Relaxed crystal structures

Y6BeI12 (R-3), relaxed in r2SCAN:
{"group": "R-3", "cell": {"a": 15.561, "c": 10.624}, "sites": [["Y", "18f", 0.161, 0.0454, 0.1537], ["Be", "3a", 0, 0, 0], ["I", "18f", 0.3127, 0.2303, 0.0034], ["I", "18f", 0.1292, 0.1806, 0.3277]]}

Lu6BeI12 (R-3), relaxed in r2SCAN:
{"group": "R-3", "cell": {"a": 15.282, "c": 10.493}, "sites": [["Lu", "18f", 0.158, 0.0451, 0.1499], ["Be", "3a", 0, 0, 0], ["I", "18f", 0.3134, 0.2301, 0.0046], ["I", "18f", 0.1282, 0.1804, 0.3262]]}

Y6BeI12 (R-3), relaxed in PBEsol:
{"group": "R-3", "cell": {"a": 15.243, "c": 10.409}, "sites": [["Y", "18f", 0.1625, 0.0465, 0.1553], ["Be", "3a", 0, 0, 0], ["I", "18f", 0.3144, 0.2327, 0.002], ["I", "18f", 0.1304, 0.1827, 0.3307]]}

YI2 (R3m), relaxed in r2SCAN:
{"group": "R3m", "cell": {"a": 4.094, "c": 23.465}, "sites": [["Y", "3a", 0, 0, 0], ["I", "3a", 0, 0, 0.2471], ["I", "3a", 0, 0, 0.4196]]}

Gd6BeI12 (R-3), relaxed in r2SCAN:
{"group": "R-3", "cell": {"a": 15.679, "c": 10.715}, "sites": [["Gd", "18f", 0.1614, 0.0451, 0.1563], ["Be", "3a", 0, 0, 0], ["I", "18f", 0.312, 0.2299, 0.0032], ["I", "18f", 0.1301, 0.1813, 0.3295]]}

Tb6BeI12 (R-3), relaxed in r2SCAN:
{"group": "R-3", "cell": {"a": 15.591, "c": 10.636}, "sites": [["Tb", "18f", 0.1611, 0.0454, 0.1539], ["Be", "3a", 0, 0, 0], ["I", "18f", 0.3126, 0.2304, 0.0032], ["I", "18f", 0.1293, 0.1806, 0.3279]]}

Sm6BeI12 (R-3), relaxed in r2SCAN:
{"group": "R-3", "cell": {"a": 15.868, "c": 10.749}, "sites": [["Sm", "18f", 0.1626, 0.0455, 0.1566], ["Be", "3a", 0, 0, 0], ["I", "18f", 0.3117, 0.2302, 0.0023], ["I", "18f", 0.1301, 0.181, 0.3294]]}

Y6BeI12 (P-1), relaxed in r2SCAN:
{"group": "P-1", "cell": {"a": 7.659, "b": 9.688, "c": 11.336, "alpha": 114.71, "beta": 82.41, "gamma": 96.77}, "sites": [["Be", "1a", 0, 0, 0], ["Y", "2i", 0.2951, 0.1765, 0.1068], ["Y", "2i", 0.1722, 0.8843, 0.7336], ["Y", "2i", 0.9039, 0.2397, 0.9629], ["I", "2i", 0.082, 0.158, 0.6949], ["I", "2i", 0.217, 0.4684, 0.0796], ["I", "2i", 0.5419, 0.0792, 0.8425], ["I", "2i", 0.1499, 0.3085, 0.3835], ["I", "2i", 0.3403, 0.6307, 0.7826], ["I", "2i", 0.3754, 0.7728, 0.481]]}

Y6BeI12 (Pm), relaxed in r2SCAN:
{"group": "Pm", "cell": {"a": 7.019, "b": 12.896, "c": 8.205, "beta": 107.33}, "sites": [["Be", "1a", 0.5561, 0, -0.0005], ["Y", "1a", -0.0422, 0, -0.0005], ["Y", "2c", 0.0007, 0.338, 0], ["Y", "2c", 0.512, 0.2006, 0], ["Y", "1b", 0.4974, 0.5, 0], ["I", "1a", 0.4138, 0, 0.2402], ["I", "1a", 0.2462, 0, 0.7588], ["I", "2c", 0.4231, 0.343, 0.2668], ["I", "2c", 0.2374, 0.3431, 0.7336], ["I", "1b", 0.9236, 0.5, 0.2573], ["I", "1b", 0.7449, 0.5, 0.7427], ["I", "2c", 0.9323, 0.1759, 0.2617], ["I", "2c", 0.7495, 0.1762, 0.738]]}
